Relaxed structures from a DFT study of Ga on In's site at the coherent twin boundary on (111) in InAs (F-43m)

They can include metastable forms and reference structures, such as a clean host or a free molecule. Learned potentials proposed many of the starting structures, and made any amorphous part.

A guest at one site (As120GaIn119), relaxed in r2SCAN:
240
Lattice="12.9594 -7.4821 0 0 14.9643 0 0 0 35.287" pbc="T T T"
In 6.483 -3.742 -0.003
In 10.81 -3.747 0.014
In 8.642 -0.002 -0.003
In 6.47 3.735 0.015
In 10.796 3.74 -0.003
In 0.001 7.485 -0.003
In 4.319 7.485 -0.003
In 8.637 7.48 -0.003
In 2.16 11.235 0.015
As 6.484 -3.744 2.642
As -0.001 -0.001 2.641
As 4.321 0 2.641
As 8.644 -0.003 2.642
As 2.159 3.742 2.641
As 10.794 3.739 2.642
As 0 7.488 2.642
As 4.32 7.488 2.642
As 8.635 7.479 2.643
As 10.82 -3.753 2.665
As 6.46 3.729 2.666
As 2.16 11.246 2.666
In 8.646 -4.99 3.525
In 10.805 -1.25 3.525
In 6.482 -1.248 3.517
In 8.634 2.491 3.526
In 2.16 6.237 3.517
In 6.475 6.232 3.526
In 10.798 6.235 3.517
In 0 9.983 3.525
In 4.32 9.982 3.526
In 2.16 -1.218 3.555
In 0.024 2.48 3.556
In 4.295 2.481 3.555
As 8.666 -4.999 6.169
As 6.487 -1.251 6.16
As 10.822 -1.262 6.169
As 2.16 -1.109 6.212
As 0.12 2.426 6.212
As 4.201 2.426 6.212
As 8.615 2.483 6.17
As 2.16 6.243 6.159
As 6.457 6.219 6.17
As 10.793 6.231 6.16
As 0.004 10.004 6.169
As 4.318 10.004 6.17
In 10.844 -6.242 7.048
In 4.305 -2.452 7.048
In 8.649 -2.498 7.047
Ga 2.161 1.248 7.044
In 6.437 1.24 7.049
In 10.801 1.248 7.045
In 0.029 4.955 7.049
In 4.293 4.955 7.049
In 8.632 4.984 7.047
In 2.161 8.739 7.047
In 6.481 8.73 7.045
In 0.016 12.512 7.05
As 2.16 1.248 9.552
As 10.801 -6.236 9.7
As 4.321 -2.493 9.7
As 8.64 -2.494 9.701
As 6.479 1.246 9.701
As 10.8 1.247 9.699
As 0.002 4.988 9.7
As 4.319 4.988 9.701
As 8.64 4.988 9.701
As 2.16 8.73 9.701
As 6.48 8.729 9.699
As 0 12.472 9.701
In 2.161 -1.222 10.541
In 0.021 2.482 10.541
In 4.299 2.482 10.541
In 8.64 -4.988 10.579
In 6.479 -1.247 10.581
In 10.8 -1.247 10.579
In 8.639 2.494 10.579
In 2.16 6.235 10.581
In 6.48 6.235 10.579
In 10.8 6.236 10.581
In 0 9.976 10.579
In 4.32 9.976 10.579
As 8.642 -4.99 13.223
As 2.161 -1.232 13.193
As 6.481 -1.247 13.225
As 10.803 -1.247 13.222
As 0.014 2.487 13.193
As 4.308 2.487 13.193
As 8.638 2.492 13.223
As 2.161 6.237 13.225
As 6.478 6.235 13.223
As 10.8 6.235 13.225
As 0 9.98 13.222
As 4.321 9.979 13.223
In 6.482 -3.741 14.104
In 10.812 -3.748 14.087
In 0.003 0.002 14.098
In 4.318 0.001 14.098
In 8.642 -0.002 14.105
In 2.16 3.739 14.098
In 6.468 3.734 14.087
In 10.797 3.741 14.105
In 0.001 7.485 14.104
In 4.319 7.485 14.104
In 8.639 7.48 14.105
In 2.16 11.238 14.087
As 6.481 -3.741 16.75
As 10.805 -3.744 16.737
As 0.002 0.001 16.744
As 4.319 0.001 16.744
As 2.161 3.74 16.744
As 6.475 3.738 16.737
As 0.001 7.483 16.75
As 2.16 11.229 16.737
As 8.641 -0.001 16.75
As 10.799 3.741 16.75
As 4.32 7.483 16.75
As 8.639 7.482 16.75
In 10.801 -6.235 17.628
In 4.319 -2.493 17.628
In 8.645 -2.497 17.626
In 2.16 1.247 17.63
In 6.479 1.247 17.628
In 10.8 1.247 17.632
In 0.001 4.987 17.628
In 4.32 4.987 17.628
In 8.635 4.985 17.626
In 2.16 8.735 17.626
In 6.48 8.729 17.632
In 0.001 12.471 17.628
As 10.8 -6.235 20.275
As 4.32 -2.494 20.275
As 8.642 -2.496 20.273
As 2.16 1.247 20.276
As 6.479 1.247 20.275
As 10.8 1.247 20.278
As 0 4.987 20.275
As 4.32 4.987 20.275
As 8.637 4.986 20.274
As 2.16 8.732 20.273
As 6.48 8.729 20.278
As 0 12.471 20.275
In 8.64 -4.989 21.159
In 2.16 -1.247 21.159
In 6.481 -1.248 21.155
In 10.8 -1.248 21.158
In 0 2.493 21.159
In 4.319 2.493 21.159
In 8.639 2.493 21.159
In 2.16 6.236 21.155
In 6.479 6.234 21.159
In 10.798 6.234 21.155
In 0 9.977 21.159
In 4.32 9.976 21.159
As 8.64 -4.989 23.804
As 2.16 -1.247 23.804
As 6.48 -1.248 23.801
As 10.8 -1.248 23.804
As 0 2.493 23.804
As 4.319 2.493 23.804
As 8.639 2.493 23.804
As 2.16 6.235 23.801
As 6.479 6.235 23.804
As 10.799 6.234 23.802
As 0 9.976 23.804
As 4.32 9.976 23.804
In 6.479 -3.741 24.692
In 10.799 -3.742 24.692
In 4.32 -0.001 24.692
In 8.639 -0.001 24.692
In 2.159 3.742 24.692
In 6.479 3.74 24.692
In 10.799 3.741 24.692
In 0 7.482 24.691
In 4.319 7.481 24.692
In 8.639 7.481 24.692
In 12.958 7.481 24.692
In 2.159 11.223 24.692
As 6.48 -3.741 27.347
As 10.8 -3.742 27.346
As 4.321 -0.001 27.348
As 8.639 -0.001 27.347
As 2.16 3.742 27.348
As 6.48 3.741 27.347
As 10.8 3.741 27.347
As 0.001 7.482 27.347
As 4.32 7.482 27.347
As 8.64 7.481 27.347
As 2.16 11.223 27.347
As -0.001 14.963 27.348
In 8.64 -4.988 28.229
In 2.16 -1.247 28.229
In 6.481 -1.248 28.233
In 10.8 -1.247 28.228
In 0 2.494 28.229
In 4.32 2.494 28.229
In 8.64 2.494 28.229
In 2.16 6.236 28.232
In 6.48 6.235 28.229
In 10.799 6.234 28.233
In 0.001 9.976 28.229
In 4.32 9.976 28.229
As 8.64 -4.989 30.874
As 2.16 -1.248 30.874
As 6.482 -1.249 30.879
As 10.8 -1.248 30.874
As 0 2.494 30.874
As 4.32 2.494 30.874
As 8.639 2.494 30.874
As 2.16 6.237 30.879
As 6.479 6.234 30.874
As 10.797 6.233 30.879
As 0 9.976 30.874
As 4.32 9.976 30.874
In 10.799 -6.235 31.758
In 4.32 -2.495 31.758
In 8.644 -2.496 31.762
In 2.16 1.247 31.755
In 6.48 1.247 31.758
In 10.8 1.247 31.755
In 0 4.988 31.758
In 4.321 4.988 31.758
In 8.636 4.986 31.762
In 2.16 8.733 31.762
In 6.48 8.729 31.755
In 0.001 12.47 31.758
As 4.321 -2.495 34.405
As 8.649 -2.5 34.41
As 2.16 1.247 34.401
As 6.481 1.246 34.405
As 10.799 1.247 34.4
As 0 4.989 34.404
As 4.32 4.989 34.405
As 8.63 4.982 34.41
As 12.958 4.987 34.405
As 2.16 8.74 34.41
As 6.48 8.729 34.4
As 10.798 8.728 34.405
In 0 0 35.282
In 4.32 0 35.283
In 2.16 3.741 35.282

A guest at one site (As120GaIn119), relaxed in r2SCAN:
240
Lattice="12.9594 -7.4821 0 0 14.9643 0 0 0 35.287" pbc="T T T"
In 6.481 -3.739 0.001
In 10.801 -3.742 0.001
In 0.001 0 -0.003
In 8.64 0 -0.003
In 10.798 3.74 0.002
In 0.002 7.482 0.001
In 4.32 7.482 -0.003
In 8.638 7.482 0.001
In 2.16 11.225 0.001
As 12.958 -7.48 2.644
As 6.48 -3.734 2.649
As 10.803 -3.742 2.649
As 4.319 -0.002 2.639
As 8.639 0.002 2.643
As 2.156 3.745 2.638
As 6.482 3.745 2.638
As 10.794 3.74 2.649
As 0.004 7.482 2.649
As 4.319 7.485 2.643
As 8.634 7.482 2.649
As 2.158 11.231 2.649
In 8.639 -4.986 3.528
In 2.159 -1.238 3.534
In 6.48 -1.238 3.534
In 10.8 -1.245 3.523
In 0.005 2.493 3.534
In 4.319 2.497 3.501
In 8.633 2.492 3.534
In 2.166 6.235 3.534
In 6.473 6.235 3.534
In 10.798 6.237 3.524
In -0.001 9.978 3.528
In 4.319 9.98 3.524
As 4.318 2.498 6.141
As 8.638 -4.984 6.174
As 2.159 -1.229 6.182
As 6.477 -1.229 6.182
As 10.799 -1.244 6.168
As 0.012 2.491 6.181
As 8.625 2.491 6.182
As 12.958 2.498 6.174
As 2.17 6.231 6.181
As 6.467 6.23 6.182
As 10.798 6.239 6.168
As 4.318 9.98 6.168
In 10.802 -6.231 7.055
In 4.319 -2.489 7.053
In 8.636 -2.487 7.055
In 2.184 1.265 7.086
In 6.452 1.266 7.086
In 10.794 1.251 7.055
In 0 4.991 7.052
In 4.318 4.963 7.085
In 8.638 4.991 7.052
In 2.161 8.73 7.055
In 6.477 8.729 7.055
In 0.001 12.477 7.055
As 10.822 -6.223 9.709
As 8.618 -2.474 9.709
As 12.953 -2.487 9.705
As 10.773 1.259 9.709
As 8.643 4.995 9.705
As 2.162 8.707 9.709
As 6.474 8.707 9.709
As 0.019 12.49 9.709
As 4.318 12.468 9.706
As 2.279 1.32 9.753
As 6.357 1.32 9.753
As 4.318 4.852 9.752
In 8.638 -4.985 10.578
In 2.182 -1.209 10.583
In 6.453 -1.209 10.583
In 10.791 -1.241 10.584
In 0.04 2.501 10.582
Ga 4.318 2.497 10.583
In 8.596 2.501 10.582
In 12.957 2.497 10.578
In 2.177 6.2 10.582
In 6.459 6.2 10.583
In 10.804 6.242 10.585
In 4.318 9.971 10.584
As 4.32 2.496 13.077
As 8.639 -4.986 13.222
As 2.159 -1.244 13.225
As 6.48 -1.243 13.225
As 10.799 -1.245 13.227
As 0 2.494 13.224
As 8.638 2.494 13.224
As 2.161 6.237 13.224
As 6.477 6.236 13.225
As 10.799 6.237 13.228
As -0.001 9.978 13.222
As 4.319 9.978 13.227
In 6.479 -3.738 14.103
In 10.799 -3.74 14.103
In 0 0.002 14.107
In 4.319 0.026 14.066
In 8.639 0.002 14.107
In 2.18 3.73 14.064
In 6.459 3.73 14.065
In 10.798 3.742 14.104
In 0 7.484 14.103
In 4.319 7.483 14.106
In 8.637 7.484 14.103
In 2.158 11.225 14.104
As 6.481 -3.739 16.748
As 10.802 -3.744 16.748
As 4.32 0.014 16.719
As 2.173 3.733 16.718
As 6.468 3.733 16.719
As 10.798 3.738 16.748
As 0.003 7.481 16.748
As 8.637 7.481 16.748
As 2.159 11.225 16.749
As 0 -0.001 16.751
As 8.641 -0.001 16.751
As 4.32 7.482 16.751
In 4.32 -2.481 17.613
In 8.642 -2.495 17.631
In 2.162 1.248 17.624
In 6.477 1.247 17.624
In 10.801 1.244 17.631
In 0.012 4.98 17.612
In 4.32 4.984 17.623
In 8.628 4.981 17.613
In 12.957 4.987 17.631
In 2.161 8.731 17.631
In 6.479 8.731 17.631
In 10.798 8.726 17.631
As 4.321 -2.491 20.263
As 8.642 -2.497 20.276
As 2.162 1.245 20.27
As 6.48 1.245 20.27
As 10.802 1.244 20.276
As 0.006 4.983 20.262
As 4.321 4.984 20.27
As 8.635 4.983 20.263
As 2.161 8.728 20.276
As 6.48 8.728 20.276
As 10.8 8.726 20.276
As 0 12.468 20.277
In 10.806 -1.253 21.152
In 2.161 -1.249 21.154
In 6.48 -1.249 21.154
In 0.002 2.491 21.154
In 4.32 2.491 21.156
In 8.639 2.491 21.154
In 2.162 6.231 21.153
In 6.48 6.232 21.154
In 10.795 6.229 21.152
In 0.001 9.974 21.158
In 4.32 9.979 21.152
In 8.64 9.973 21.158
As 6.481 -1.25 23.8
As 10.803 -1.252 23.798
As 0.002 2.491 23.799
As 4.321 2.491 23.801
As 8.64 2.491 23.8
As 2.161 6.231 23.799
As 6.481 6.231 23.799
As 10.798 6.23 23.799
As 0.001 9.973 23.803
As 4.321 9.975 23.799
As 8.641 9.973 23.803
As 2.162 13.714 23.8
In 10.801 -3.745 24.689
In 4.321 -0.003 24.689
In 8.642 -0.004 24.686
In 2.161 3.737 24.689
In 6.48 3.737 24.689
In 10.8 3.737 24.689
In 0.002 7.478 24.689
In 4.321 7.48 24.686
In 8.64 7.478 24.689
In 2.161 11.22 24.689
In 6.48 11.22 24.689
In 0 14.96 24.686
As 10.801 -3.744 27.345
As 4.321 -0.004 27.345
As 8.641 -0.003 27.342
As 2.161 3.738 27.344
As 6.481 3.738 27.345
As 10.801 3.738 27.345
As 0.001 7.479 27.345
As 4.321 7.479 27.342
As 8.641 7.479 27.345
As 2.161 11.22 27.345
As 6.481 11.22 27.345
As 0.001 14.961 27.342
In 6.482 -1.25 28.227
In 10.801 -1.25 28.226
In 0.001 2.491 28.227
In 4.321 2.491 28.225
In 8.642 2.491 28.227
In 2.162 6.233 28.226
In 6.481 6.233 28.227
In 10.802 6.233 28.226
In 0.002 9.973 28.227
In 4.322 9.973 28.226
In 8.641 9.973 28.227
In 2.161 13.714 28.227
As 6.481 -1.25 30.873
As 10.799 -1.248 30.872
As 0 2.492 30.872
As 4.321 2.492 30.871
As 8.641 2.492 30.872
As 2.16 6.234 30.872
As 6.481 6.234 30.872
As 10.802 6.234 30.872
As 0.001 9.974 30.873
As 4.321 9.973 30.872
As 8.64 9.974 30.873
As 2.16 13.715 30.873
In 10.8 -6.237 31.757
In 8.641 -2.496 31.757
In 2.161 1.245 31.754
In 6.481 1.245 31.754
In 10.801 1.245 31.757
In 0 4.987 31.753
In 4.321 4.986 31.753
In 8.642 4.987 31.753
In 2.161 8.728 31.757
In 6.481 8.728 31.757
In 0.001 12.468 31.757
In 4.321 12.467 31.753
As 8.641 -2.495 34.404
As 12.957 -2.493 34.4
As 2.16 1.247 34.4
As 6.48 1.247 34.4
As 10.801 1.246 34.404
As 4.32 4.988 34.4
As 8.642 4.989 34.4
As 12.958 4.987 34.404
As 2.16 8.731 34.404
As 6.48 8.731 34.404
As 10.798 8.728 34.404
As 4.32 12.468 34.4
In 4.32 -0.002 35.28
In 2.158 3.743 35.279
In 6.482 3.742 35.279

A guest at one site (As120GaIn119), relaxed in r2SCAN:
240
Lattice="12.9594 -7.4821 0 0 14.9643 0 0 0 35.287" pbc="T T T"
In 6.48 -3.735 -0.002
In 10.806 -3.744 -0.002
In 4.321 0.029 0.031
In 2.186 3.726 0.031
In 6.455 3.726 0.031
In 10.795 3.738 -0.002
In 0.006 7.479 -0.002
In 8.635 7.479 -0.002
In 2.161 11.229 -0.002
As 10.824 -3.752 2.643
As 6.478 -3.716 2.643
As 8.645 -0.003 2.636
As 10.777 3.73 2.643
As 0.022 7.467 2.643
As 4.321 7.487 2.636
As 8.619 7.466 2.643
As 12.956 7.479 2.636
As 2.163 11.249 2.643
As 4.321 0.138 2.689
As 2.281 3.672 2.689
As 6.361 3.672 2.689
In 8.641 -4.989 3.515
In 10.808 -1.251 3.514
In 2.179 -1.209 3.517
In 6.463 -1.209 3.517
In 0.044 2.49 3.518
Ga 4.321 2.494 3.52
In 8.599 2.49 3.518
In 2.186 6.201 3.517
In 6.456 6.201 3.518
In 10.794 6.231 3.514
In 0.001 9.976 3.515
In 4.321 9.984 3.514
As 4.321 2.494 6.015
As 8.641 -4.988 6.159
As 2.161 -1.247 6.159
As 6.48 -1.247 6.159
As 10.801 -1.248 6.158
As 0.001 2.494 6.159
As 8.641 2.494 6.159
As 2.161 6.235 6.159
As 6.481 6.235 6.159
As 10.8 6.234 6.158
As 0.001 9.976 6.159
As 4.321 9.977 6.157
In 10.801 -6.237 7.044
In 4.321 -2.493 7.043
In 8.642 -2.493 7.044
In 10.801 1.245 7.044
In 2.182 1.259 7.006
In 6.461 1.259 7.006
In 0.002 4.988 7.043
In 4.321 4.964 7.006
In 8.64 4.988 7.044
In 2.163 8.73 7.044
In 6.48 8.73 7.044
In 0 12.471 7.044
As 10.802 -6.235 9.698
As 4.32 -2.495 9.696
As 8.639 -2.493 9.698
As 10.799 1.247 9.698
As 2.172 1.254 9.668
As 6.469 1.254 9.669
As -0.001 4.989 9.696
As 4.32 4.975 9.668
As 8.641 4.989 9.697
As 2.161 8.728 9.698
As 6.48 8.728 9.698
As 0.002 12.471 9.698
In 8.64 -4.988 10.578
In 2.162 -1.238 10.566
In 6.477 -1.238 10.566
In 10.799 -1.247 10.579
In 0.009 2.491 10.566
In 4.32 2.494 10.581
In 8.631 2.491 10.566
In 2.167 6.228 10.566
In 6.473 6.228 10.566
In 10.8 6.235 10.579
In 0 9.976 10.578
In 4.32 9.975 10.579
As 8.64 -4.988 13.223
As 2.16 -1.243 13.214
As 6.48 -1.243 13.214
As 10.8 -1.247 13.223
As 0.004 2.492 13.214
As 4.32 2.494 13.224
As 8.637 2.492 13.214
As 2.164 6.234 13.214
As 6.477 6.234 13.214
As 10.799 6.235 13.223
As 0 9.977 13.223
As 4.32 9.977 13.223
In 6.48 -3.737 14.1
In 10.803 -3.743 14.1
In 0.001 0 14.103
In 4.32 -0.001 14.102
In 8.639 0 14.103
In 2.159 3.742 14.102
In 6.481 3.742 14.102
In 10.796 3.739 14.1
In 0.003 7.48 14.1
In 4.32 7.482 14.103
In 8.636 7.48 14.1
In 2.16 11.227 14.1
As 6.479 -3.739 16.747
As 10.801 -3.741 16.747
As 0 0 16.749
As 4.32 0 16.749
As 8.639 0 16.749
As 2.16 3.741 16.749
As 6.48 3.741 16.749
As 10.798 3.741 16.747
As 0.001 7.481 16.747
As 4.32 7.482 16.749
As 8.638 7.481 16.747
As 2.16 11.225 16.747
In 10.798 -6.236 17.63
In 4.319 -2.494 17.633
In 8.64 -2.494 17.63
In 2.16 1.247 17.631
In 6.479 1.247 17.632
In 10.8 1.247 17.63
In 0 4.988 17.633
In 4.319 4.988 17.631
In 8.639 4.988 17.633
In 12.958 4.988 17.63
In 2.159 8.73 17.63
In 6.479 8.73 17.63
As 10.799 -6.235 20.277
As 4.319 -2.494 20.279
As 8.639 -2.494 20.277
As 2.16 1.247 20.278
As 6.479 1.247 20.278
As 10.799 1.247 20.277
As 0 4.988 20.279
As 4.319 4.988 20.278
As 8.639 4.988 20.279
As 2.159 8.73 20.277
As 6.479 8.73 20.277
As -0.001 12.47 20.277
In 8.639 -4.988 21.161
In 2.158 -1.247 21.161
In 6.48 -1.247 21.161
In 10.798 -1.247 21.161
In -0.001 2.493 21.161
In 4.319 2.494 21.161
In 8.639 2.493 21.161
In 2.16 6.236 21.161
In 6.478 6.236 21.161
In 10.799 6.235 21.161
In -0.001 9.976 21.161
In 4.319 9.976 21.16
As 8.639 -4.988 23.806
As 2.158 -1.246 23.807
As 6.48 -1.246 23.807
As 10.799 -1.247 23.806
As -0.001 2.493 23.807
As 4.319 2.494 23.807
As 8.639 2.493 23.807
As 2.16 6.236 23.807
As 6.478 6.236 23.807
As 10.799 6.235 23.806
As -0.001 9.976 23.806
As 4.319 9.976 23.806
In 6.478 -3.741 24.694
In 10.799 -3.741 24.694
In 4.319 -0.001 24.694
In 8.639 -0.001 24.698
In 2.158 3.741 24.694
In 6.479 3.741 24.694
In 10.798 3.741 24.694
In -0.001 7.481 24.694
In 4.319 7.483 24.698
In 8.638 7.482 24.694
In 12.957 7.481 24.698
In 2.159 11.223 24.694
As 6.479 -3.74 27.349
As 10.8 -3.741 27.349
As 4.32 0 27.349
As 2.159 3.741 27.349
As 6.48 3.742 27.349
As 10.799 3.741 27.349
As 0 7.482 27.349
As 8.639 7.482 27.349
As 2.16 11.224 27.349
As 8.642 -0.001 27.354
As 4.32 7.485 27.354
As 12.957 7.481 27.354
In 8.64 -4.988 28.229
In 2.16 -1.247 28.233
In 6.48 -1.247 28.233
In 10.804 -1.249 28.237
In 0 2.495 28.233
In 4.32 2.494 28.23
In 8.64 2.495 28.233
In 2.16 6.236 28.233
In 6.48 6.236 28.233
In 10.796 6.233 28.237
In 0 9.977 28.229
In 4.32 9.981 28.237
As 8.64 -4.988 30.874
As 10.809 -1.253 30.884
As 2.159 -1.247 30.879
As 6.481 -1.247 30.879
As -0.001 2.493 30.879
As 4.32 2.494 30.875
As 8.64 2.493 30.879
As 2.16 6.236 30.879
As 6.479 6.236 30.879
As 10.79 6.229 30.884
As 0 9.976 30.874
As 4.32 9.987 30.884
In 4.32 -2.482 31.775
In 8.643 -2.495 31.757
In 2.161 1.247 31.757
In 6.48 1.247 31.757
In 10.802 1.245 31.757
In 0.011 4.982 31.775
In 4.32 4.988 31.757
In 8.63 4.982 31.776
In 12.956 4.987 31.757
In 2.161 8.732 31.757
In 6.479 8.732 31.757
In 10.798 8.727 31.757
As 4.32 -2.47 34.426
As 8.645 -2.497 34.402
As 2.16 1.246 34.402
As 6.481 1.246 34.402
As 10.805 1.243 34.402
As 0.022 4.976 34.426
As 4.32 4.989 34.402
As 8.619 4.976 34.427
As 12.955 4.985 34.402
As 2.161 8.734 34.402
As 6.48 8.734 34.402
As 10.796 8.726 34.402
In 8.643 -0.001 35.279
In 4.321 7.484 35.279
In -0.001 14.963 35.279

A guest at one site (As120GaIn119), relaxed in r2SCAN:
240
Lattice="12.9594 -7.4821 0 0 14.9643 0 0 0 35.287" pbc="T T T"
In 8.64 0 0
In 4.32 7.482 0
As 6.48 -3.741 2.642
As 10.799 -3.741 2.64
As 0 0 2.64
As 4.321 0 2.64
As 8.64 0 2.648
As 2.161 3.741 2.64
As 6.48 3.741 2.642
As 10.8 3.74 2.64
As 0 7.482 2.642
As 4.32 7.482 2.648
As 8.639 7.483 2.64
As 2.16 11.223 2.64
In 8.64 -4.988 3.524
In 2.161 -1.247 3.52
In 6.478 -1.248 3.528
In 10.802 -1.248 3.528
In 0.001 2.495 3.52
In 4.32 2.494 3.524
In 8.641 2.497 3.528
In 2.159 6.234 3.528
In 6.483 6.234 3.528
In 10.8 6.235 3.52
In 0.001 9.976 3.524
In 4.32 9.979 3.528
As 8.64 -4.988 6.169
As 10.804 -1.251 6.174
As 2.159 -1.246 6.165
As 6.474 -1.248 6.174
As 0.001 2.492 6.165
As 4.321 2.494 6.169
As 8.642 2.5 6.174
As 2.156 6.231 6.174
As 6.486 6.234 6.174
As 10.802 6.236 6.165
As 0.001 9.976 6.169
As 4.319 9.982 6.174
In 10.802 -6.235 7.053
In 4.312 -2.488 7.072
In 8.639 -2.493 7.055
In 2.16 1.247 7.053
In 6.483 1.249 7.055
In 10.801 1.245 7.055
In 0.001 4.978 7.072
In 4.323 4.989 7.055
In 8.65 4.994 7.072
In 2.161 8.727 7.055
In 6.479 8.731 7.055
In 0.001 12.472 7.053
As 10.799 -6.234 9.707
As 4.299 -2.482 9.732
As 8.635 -2.492 9.709
As 2.162 1.248 9.707
As 10.801 1.242 9.709
As 6.484 1.251 9.709
As 0 4.964 9.732
As 4.325 4.99 9.709
As 8.661 5 9.732
As 2.159 8.724 9.709
As 6.476 8.733 9.709
As 0 12.469 9.707
In 8.638 -4.987 10.586
In 10.8 -1.254 10.59
In 2.134 -1.232 10.622
In 6.474 -1.245 10.59
In 0 2.464 10.622
In 4.322 2.495 10.586
In 8.645 2.497 10.59
In 2.159 6.229 10.59
In 6.485 6.238 10.59
In 10.825 6.25 10.622
In 0 9.974 10.586
In 4.314 9.98 10.59
As 8.636 -4.986 13.229
As 10.802 -1.273 13.234
As 6.456 -1.237 13.234
As 4.324 2.497 13.229
As 8.661 2.51 13.234
As 2.157 6.209 13.234
As 6.504 6.246 13.234
As 0 9.972 13.229
As 4.299 9.991 13.234
As 2.041 -1.178 13.279
As 0 2.356 13.279
As 10.919 6.304 13.279
In 10.818 -3.779 14.109
In 6.473 -3.737 14.106
Ga 0 0 14.108
In 4.277 0.003 14.109
In 8.639 0 14.105
In 2.141 3.702 14.109
In 6.487 3.745 14.106
In 10.823 3.776 14.109
In 0 7.474 14.106
In 4.32 7.482 14.105
In 8.682 7.485 14.109
In 2.136 11.258 14.109
As 0 0 16.604
As 6.479 -3.741 16.752
As 10.801 -3.741 16.752
As 4.319 -0.001 16.752
As 8.64 0 16.75
As 2.158 3.741 16.752
As 6.48 3.741 16.752
As 10.799 3.742 16.752
As 0 7.481 16.752
As 4.32 7.482 16.75
As 8.64 7.481 16.752
As 2.16 11.224 16.752
In 10.82 -6.248 17.592
In 4.319 -2.494 17.633
In 8.639 -2.495 17.63
In 2.139 1.235 17.593
In 6.479 1.247 17.63
In 10.799 1.247 17.63
In -0.001 4.988 17.633
In 4.319 4.987 17.63
In 8.639 4.988 17.633
In 2.159 8.729 17.63
In 6.48 8.729 17.63
In -0.001 12.494 17.592
As 10.811 -6.243 20.246
As 2.147 1.24 20.246
As -0.001 12.484 20.246
As 4.319 -2.495 20.278
As 8.642 -2.495 20.275
As 6.478 1.245 20.275
As 10.798 1.249 20.275
As -0.001 4.988 20.278
As 4.317 4.987 20.275
As 8.639 4.988 20.278
As 2.16 8.731 20.275
As 6.481 8.727 20.275
In 8.65 -4.995 21.14
In 4.307 2.487 21.14
In -0.001 9.989 21.14
In 2.156 -1.246 21.15
In 6.48 -1.25 21.157
In 10.8 -1.245 21.157
In -0.001 2.49 21.15
In 8.636 2.493 21.157
In 2.158 6.237 21.157
In 6.478 6.233 21.157
In 10.801 6.236 21.15
In 4.321 9.975 21.157
As 8.644 -4.992 23.789
As 2.158 -1.247 23.796
As 6.479 -1.248 23.802
As 10.799 -1.247 23.801
As -0.001 2.492 23.796
As 4.314 2.491 23.789
As 8.638 2.493 23.802
As 2.159 6.235 23.802
As 6.478 6.234 23.801
As 10.8 6.235 23.796
As -0.001 9.982 23.789
As 4.32 9.975 23.802
In 6.483 -3.745 24.683
In 10.799 -3.743 24.685
In -0.001 -0.001 24.687
In 4.317 -0.001 24.685
In 8.638 -0.001 24.689
In 2.158 3.739 24.685
In 6.473 3.737 24.683
In 10.799 3.742 24.685
In -0.001 7.487 24.683
In 4.319 7.481 24.689
In 8.64 7.481 24.685
In 2.158 11.224 24.685
As 6.481 -3.743 27.339
As 10.799 -3.742 27.341
As -0.001 0 27.342
As 4.319 0 27.341
As 8.639 0 27.343
As 2.159 3.74 27.341
As 6.477 3.74 27.339
As 10.799 3.741 27.341
As -0.001 7.484 27.339
As 4.319 7.482 27.343
As 8.639 7.482 27.341
As 2.159 11.223 27.341
In 8.64 -4.989 28.225
In 2.16 -1.247 28.224
In 6.479 -1.248 28.223
In 10.8 -1.247 28.223
In 0 2.494 28.224
In 4.319 2.494 28.225
In 8.639 2.495 28.223
In 2.159 6.235 28.223
In 6.48 6.234 28.223
In 10.799 6.235 28.224
In 0 9.977 28.225
In 4.32 9.977 28.223
As 8.639 -4.988 30.871
As 2.159 -1.247 30.869
As 6.479 -1.248 30.869
As 10.799 -1.248 30.869
As -0.001 2.494 30.869
As 4.32 2.494 30.871
As 8.639 2.494 30.869
As 2.159 6.235 30.869
As 6.479 6.235 30.869
As 10.799 6.235 30.869
As -0.001 9.975 30.871
As 4.319 9.976 30.869
In 10.799 -6.235 31.752
In 4.32 -2.494 31.752
In 8.639 -2.493 31.752
In 2.16 1.247 31.752
In 6.48 1.247 31.752
In 10.799 1.246 31.752
In 0 4.988 31.752
In 4.32 4.989 31.752
In 8.639 4.988 31.752
In 2.16 8.728 31.752
In 6.479 8.729 31.752
In 0 12.47 31.752
As 10.799 -6.235 34.398
As 4.32 -2.494 34.399
As 8.639 -2.493 34.399
As 2.16 1.247 34.398
As 6.481 1.247 34.399
As 10.799 1.246 34.399
As 0 4.988 34.399
As 4.32 4.989 34.399
As 8.639 4.988 34.399
As 2.161 8.728 34.399
As 6.478 8.729 34.399
As 0 12.47 34.398
In 6.48 -3.741 35.282
In 10.799 -3.741 35.281
In 0 0 35.28
In 4.321 0 35.281
In 2.161 3.741 35.281
In 6.48 3.741 35.282
In 10.8 3.741 35.281
In 0 7.482 35.282
In 8.639 7.482 35.281
In 2.16 11.223 35.281
